Relaxed point defects in Mg4CdSe5 (P3m1)

Each is one defect in a periodic cell, named by the atoms that it adds and removes. Nearby atoms may have rearranged, and its site needn't be the most stable one. Unless it was free, the lattice is the bulk crystal's, which may come from another functional.

As in place of one Se atom (AsCd8Mg32Se39, charge +1), relaxed in r2SCAN+rVV10:
80
Lattice="8.4631 0 0 4.2316 7.3293 0 0 0 34.205" pbc="T T T"
Mg 10.54 3.65 0.099
Mg 8.425 7.315 0.105
Mg 6.295 3.641 0.178
Se 4.178 2.423 0.849
Se 8.436 2.384 0.76
Se 6.274 6.126 0.761
Se 10.567 6.109 0.78
Mg 4.196 2.422 3.432
Mg 8.444 2.406 3.364
Mg 6.305 6.108 3.365
Mg 10.568 6.099 3.382
Se 6.33 3.652 4.113
Se 10.533 3.652 4.144
Se 8.432 7.291 4.141
Se 12.666 7.311 4.164
Mg 0.037 0.028 6.741
Mg 4.262 0.015 6.727
Mg 2.139 3.692 6.729
Mg 6.387 3.693 6.703
Se 4.275 2.474 7.475
Se 8.497 2.476 7.513
Se 6.386 6.131 7.511
Se 10.621 6.14 7.503
Mg 4.296 2.477 10.052
Mg 8.515 2.474 10.085
Mg 6.403 6.132 10.084
Mg 10.643 6.142 10.075
Se 0.06 0.029 10.892
Se 4.289 0.033 10.856
Se 2.177 3.692 10.856
Se 6.398 3.689 10.895
Mg 4.38 0.091 13.412
Mg 2.266 3.754 13.411
Mg 0.158 0.095 13.457
Mg 6.487 3.749 13.458
Se 10.731 6.201 14.241
Se 4.37 2.528 14.265
Se 8.63 2.554 14.257
Se 6.521 6.204 14.258
Mg 4.398 2.537 16.814
Mg 8.682 2.591 16.81
Mg 6.587 6.215 16.81
Mg 10.79 6.227 16.782
Se 0.222 0.122 17.554
Se 6.519 3.757 17.585
Se 4.47 0.101 17.714
Se 2.326 3.815 17.718
Mg 0.434 0.251 20.065
Mg 6.611 3.818 20.113
Mg 4.56 0.213 20.266
Mg 2.455 3.852 20.271
Se 8.754 2.683 20.926
Se 6.702 6.245 20.926
Se 4.527 2.621 21.129
Se 11.046 6.387 21.119
Cd 8.073 2.138 23.436
Cd 5.882 5.92 23.427
As 11.9 6.872 23.376
Cd 4.078 2.332 23.733
Cd 9.864 5.68 24.479
Se 6.205 3.591 24.632
Se 10.223 3.131 24.78
Se 7.837 7.267 24.786
Mg 6.196 3.585 27.195
Mg 10.413 3.467 27.315
Mg 8.213 7.283 27.319
Se 10.4 6.003 27.914
Se 4.118 2.379 28.056
Se 8.264 2.396 28.131
Se 6.205 5.967 28.141
Mg 12.532 7.239 28.571
Cd 10.26 5.92 30.644
Cd 4.092 2.348 30.684
Cd 8.284 2.51 30.791
Cd 6.313 5.9 30.799
Se 12.524 7.232 31.374
Se 10.482 3.573 31.705
Se 8.332 7.28 31.712
Se 6.153 3.541 31.805
Mg 12.632 7.301 34.099

As in place of one Se atom (AsCd18Mg72Se89, charge -1), relaxed in r2SCAN+rVV10:
180
Lattice="12.6947 0 0 6.3473 10.9939 0 0 0 34.205" pbc="T T T"
Se 4.244 2.454 0.79
Se 8.472 2.454 0.79
Se 12.705 2.454 0.789
Se 6.358 6.115 0.79
Se 10.591 6.119 0.789
Se 14.819 6.119 0.789
Se 8.474 9.782 0.789
Se 12.705 9.78 0.789
Se 16.936 9.782 0.789
Mg 4.228 2.44 3.349
Mg 8.459 2.44 3.349
Mg 12.691 2.44 3.348
Mg 6.344 6.104 3.349
Mg 10.576 6.105 3.348
Mg 14.806 6.104 3.348
Mg 8.459 9.769 3.348
Mg 12.691 9.769 3.348
Mg 16.922 9.769 3.348
Se 6.343 3.661 4.165
Se 10.575 3.661 4.165
Se 14.806 3.661 4.165
Se 8.459 7.325 4.165
Se 12.69 7.326 4.166
Se 16.921 7.325 4.165
Se 10.574 10.99 4.165
Se 14.805 10.99 4.165
Se 19.037 10.99 4.165
Mg 0.008 0.007 6.73
Mg 4.239 0.007 6.73
Mg 8.47 0.007 6.73
Mg 2.123 3.672 6.73
Mg 6.355 3.671 6.73
Mg 10.586 3.671 6.73
Mg 4.239 7.337 6.73
Mg 8.47 7.336 6.729
Mg 12.702 7.336 6.73
Se 4.239 2.45 7.538
Se 8.471 2.45 7.539
Se 12.703 2.451 7.539
Se 6.355 6.115 7.539
Se 10.587 6.115 7.54
Se 14.818 6.116 7.54
Se 8.471 9.78 7.539
Se 12.703 9.779 7.54
Se 16.935 9.78 7.54
Mg 4.227 2.439 10.111
Mg 8.458 2.439 10.111
Mg 12.69 2.439 10.112
Mg 6.343 6.104 10.111
Mg 10.573 6.103 10.112
Mg 14.806 6.104 10.112
Mg 8.458 9.769 10.112
Mg 12.69 9.769 10.112
Mg 16.922 9.769 10.112
Se 6.342 3.66 10.909
Se 10.574 3.66 10.911
Se 14.805 3.66 10.911
Se 8.457 7.325 10.911
Se 12.689 7.325 10.909
Se 16.921 7.325 10.911
Se 10.573 10.989 10.911
Se 14.806 10.989 10.911
Se 19.037 10.99 10.914
Mg 0.006 0.006 13.496
Mg 4.236 0.004 13.491
Mg 8.471 0.004 13.491
Mg 2.12 3.67 13.491
Mg 6.354 3.671 13.488
Mg 10.587 3.67 13.491
Mg 4.237 7.337 13.491
Mg 8.47 7.337 13.491
Mg 12.7 7.334 13.487
Se 4.239 2.45 14.274
Se 8.469 2.449 14.275
Se 12.701 2.45 14.286
Se 6.354 6.114 14.275
Se 10.587 6.115 14.277
Se 14.816 6.115 14.276
Se 8.47 9.778 14.286
Se 12.701 9.777 14.275
Se 16.932 9.778 14.285
Mg 4.229 2.44 16.858
Mg 8.454 2.44 16.858
Mg 12.688 2.435 16.875
Mg 6.341 6.1 16.859
Mg 10.572 6.102 16.861
Mg 14.804 6.102 16.86
Mg 8.455 9.768 16.875
Mg 12.688 9.767 16.859
Mg 16.92 9.767 16.875
Se 4.23 -0.001 17.638
Se 2.115 3.661 17.639
Se 10.565 3.661 17.642
Se 4.225 7.316 17.641
Se 8.455 7.317 17.641
Se 12.688 7.324 17.646
Se 14.797 10.992 17.64
Se 6.341 3.659 17.653
Se 19.034 10.987 17.653
Mg 4.237 0.007 20.23
Mg 8.472 0.006 20.233
Mg 2.121 3.67 20.232
Mg 6.355 3.673 20.246
Mg 10.589 3.67 20.234
Mg 4.238 7.34 20.234
Mg 8.471 7.339 20.233
Mg 12.701 7.336 20.238
Mg 0.005 0.006 20.258
Se 4.24 2.451 21.015
Se 8.471 2.451 21.015
Se 12.703 2.467 20.976
Se 6.355 6.118 21.015
Se 10.586 6.115 20.999
Se 14.817 6.114 20.999
Se 8.486 9.773 20.973
Se 12.701 9.78 20.998
Se 16.917 9.772 20.978
Cd 12.672 2.274 23.668
Cd 4.191 2.415 23.692
Cd 8.464 2.414 23.692
Cd 6.326 6.12 23.692
Cd 10.543 6.079 23.67
Cd 14.788 6.079 23.668
Cd 8.318 9.828 23.666
Cd 12.665 9.757 23.667
Cd 17.009 9.817 23.679
Se 10.587 3.648 24.611
Se 14.77 3.649 24.615
Se 6.332 3.655 24.615
Se 8.459 7.337 24.611
Se 12.671 7.311 24.624
Se 16.888 7.323 24.615
Se 10.553 10.962 24.615
Se 14.788 10.961 24.617
As 19.012 10.966 24.692
Mg 0.014 0.013 27.204
Mg 4.238 0.007 27.169
Mg 8.482 0.006 27.171
Mg 2.121 3.673 27.169
Mg 6.36 3.677 27.177
Mg 10.599 3.67 27.166
Mg 12.705 7.34 27.188
Mg 8.474 7.352 27.165
Mg 16.937 7.351 27.169
Se 4.244 2.455 27.982
Se 8.477 2.454 27.982
Se 12.709 2.474 28.017
Se 6.359 6.123 27.981
Se 10.587 6.117 27.983
Se 14.825 6.119 27.987
Se 8.493 9.777 28.017
Se 12.707 9.786 27.987
Se 16.924 9.777 28.017
Cd 4.212 2.427 30.621
Cd 8.448 2.427 30.621
Cd 12.677 2.434 30.639
Cd 6.33 6.096 30.62
Cd 10.56 6.091 30.619
Cd 14.794 6.091 30.622
Cd 8.451 9.753 30.639
Cd 12.676 9.758 30.622
Cd 16.902 9.754 30.639
Se 6.335 3.654 31.611
Se 10.56 3.657 31.625
Se 14.804 3.657 31.625
Se 8.45 7.311 31.625
Se 12.681 7.317 31.612
Se 16.914 7.311 31.625
Se 10.572 10.987 31.625
Se 14.791 10.987 31.625
Se 19.029 10.983 31.625
Mg 0.01 0.01 34.175
Mg 4.243 0.01 34.177
Mg 8.471 0.01 34.176
Mg 2.127 3.675 34.176
Mg 6.357 3.674 34.168
Mg 10.587 3.675 34.176
Mg 4.241 7.337 34.176
Mg 8.473 7.337 34.176
Mg 12.704 7.338 34.168

As in place of one Se atom (AsCd18Mg72Se89, atomic moments summing to 0.6 μB), relaxed in r2SCAN+rVV10:
180
Lattice="12.6947 0 0 6.3473 10.9939 0 0 0 34.205" pbc="T T T"
Mg 0.002 0.002 0
Mg 4.239 0.005 0.005
Mg 8.463 0.004 0
Mg 2.123 3.671 0.006
Mg 10.577 3.67 0.007
Mg 4.234 7.329 0.001
Mg 8.465 7.327 0.007
Se 4.238 2.448 0.797
Se 8.461 2.446 0.796
Se 12.698 2.447 0.791
Se 6.348 6.106 0.795
Se 10.586 6.113 0.795
Se 14.81 6.115 0.795
Se 8.468 9.774 0.791
Se 12.699 9.77 0.795
Se 16.927 9.774 0.791
Mg 4.226 2.437 3.365
Mg 8.455 2.436 3.364
Mg 12.687 2.436 3.361
Mg 6.339 6.1 3.364
Mg 10.573 6.102 3.363
Mg 14.802 6.102 3.363
Mg 8.456 9.766 3.361
Mg 12.687 9.765 3.363
Mg 16.918 9.765 3.361
Se 6.34 3.658 4.17
Se 10.571 3.658 4.166
Se 14.803 3.658 4.167
Se 8.456 7.322 4.166
Se 12.688 7.323 4.169
Se 16.918 7.323 4.167
Se 10.571 10.987 4.167
Se 14.802 10.987 4.167
Se 19.034 10.987 4.166
Mg 0.003 0.003 6.733
Mg 4.234 0.002 6.734
Mg 8.466 0.002 6.734
Mg 2.118 3.668 6.734
Mg 6.35 3.667 6.735
Mg 10.581 3.667 6.734
Mg 4.234 7.332 6.734
Mg 8.465 7.332 6.733
Mg 12.697 7.332 6.735
Se 4.234 2.445 7.541
Se 8.466 2.445 7.542
Se 12.697 2.446 7.542
Se 6.35 6.11 7.542
Se 10.581 6.11 7.542
Se 14.813 6.111 7.543
Se 8.465 9.774 7.542
Se 12.697 9.775 7.543
Se 16.929 9.775 7.542
Mg 4.222 2.435 10.108
Mg 8.453 2.435 10.109
Mg 12.685 2.434 10.109
Mg 6.337 6.099 10.109
Mg 10.568 6.099 10.109
Mg 14.801 6.099 10.11
Mg 8.453 9.764 10.11
Mg 12.684 9.764 10.11
Mg 16.917 9.764 10.11
Se 6.337 3.656 10.914
Se 10.568 3.656 10.914
Se 14.8 3.656 10.914
Se 8.453 7.32 10.914
Se 12.684 7.32 10.913
Se 16.916 7.32 10.914
Se 10.568 10.986 10.913
Se 14.8 10.985 10.914
Se 19.032 10.986 10.916
Mg 6.344 3.662 13.482
Mg 10.576 3.664 13.482
Mg 14.807 3.662 13.482
Mg 8.461 7.326 13.482
Mg 12.691 7.327 13.481
Mg 16.923 7.326 13.483
Mg 10.575 10.992 13.482
Mg 14.806 10.992 13.483
Mg 19.039 10.992 13.486
Se 4.228 2.441 14.285
Se 8.459 2.441 14.282
Se 12.691 2.443 14.282
Se 6.345 6.104 14.281
Se 10.576 6.106 14.284
Se 14.805 6.105 14.282
Se 8.461 9.768 14.282
Se 12.69 9.768 14.283
Se 16.921 9.769 14.281
Mg 6.328 6.086 16.85
Mg 4.211 2.425 16.856
Mg 8.441 2.429 16.85
Mg 12.675 2.431 16.853
Mg 10.56 6.091 16.853
Mg 14.787 6.088 16.851
Mg 8.446 9.753 16.853
Mg 12.671 9.754 16.852
Mg 16.905 9.755 16.851
Se 16.906 7.307 17.647
Se 14.786 10.979 17.649
Se 19.023 10.978 17.64
Se 6.326 3.646 17.662
Se 10.555 3.649 17.652
Se 14.791 3.648 17.661
Se 8.442 7.307 17.652
Se 12.674 7.312 17.661
Se 10.559 10.976 17.663
Mg 0.005 0.004 20.21
Mg 8.438 0 20.219
Mg 6.33 3.651 20.236
Mg 10.565 3.654 20.224
Mg 14.794 3.654 20.237
Mg 4.222 7.303 20.216
Mg 8.447 7.316 20.223
Mg 12.686 7.322 20.235
Mg 10.562 10.981 20.24
Se 4.215 2.431 21.03
Se 8.449 2.435 21.029
Se 12.673 2.443 21.016
Se 6.335 6.093 21.031
Se 10.568 6.1 21.007
Se 14.8 6.099 21.031
Se 8.449 9.75 21.015
Se 12.684 9.765 21.035
Se 16.915 9.762 20.961
Cd 16.958 9.755 23.586
Cd 12.534 2.311 23.676
Cd 4.148 2.384 23.685
Cd 8.417 2.416 23.684
Cd 6.308 6.049 23.686
Cd 10.555 6.08 23.654
Cd 14.767 6.057 23.682
Cd 8.263 9.662 23.67
Cd 12.639 9.745 23.686
Se 6.275 3.601 24.648
Se 14.705 3.6 24.627
Se 16.901 7.327 24.634
Se 10.464 10.915 24.623
Se 14.823 10.947 24.628
Se 10.509 3.668 24.661
Se 8.437 7.242 24.663
Se 12.669 7.305 24.652
As 19.014 10.974 24.772
Mg 6.338 3.656 27.218
Mg 10.577 3.66 27.226
Mg 14.797 3.658 27.205
Mg 8.457 7.328 27.229
Mg 12.691 7.326 27.224
Mg 16.928 7.339 27.217
Mg 10.564 10.984 27.204
Mg 14.822 10.988 27.213
Mg 0.018 0.011 27.352
Se 4.22 2.434 27.994
Se 8.456 2.436 27.998
Se 6.339 6.101 28
Se 10.576 6.106 28.007
Se 14.814 6.105 27.991
Se 12.694 9.777 27.987
Se 16.916 9.766 28.041
Se 12.691 2.476 28.064
Se 8.488 9.752 28.063
Cd 4.204 2.42 30.645
Cd 8.44 2.421 30.649
Cd 14.788 6.086 30.643
Cd 12.671 9.753 30.64
Cd 12.671 2.446 30.709
Cd 6.323 6.087 30.651
Cd 10.556 6.087 30.653
Cd 8.458 9.741 30.708
Cd 16.892 9.745 30.692
Se 6.324 3.644 31.618
Se 2.111 3.657 31.642
Se 10.541 3.655 31.645
Se 8.441 7.293 31.644
Se 12.676 7.313 31.615
Se 16.905 7.299 31.636
Se 10.575 10.983 31.641
Se 14.779 10.981 31.635
Se 19.022 10.977 31.635
Mg 6.35 3.667 34.191
Mg 12.698 7.333 34.19
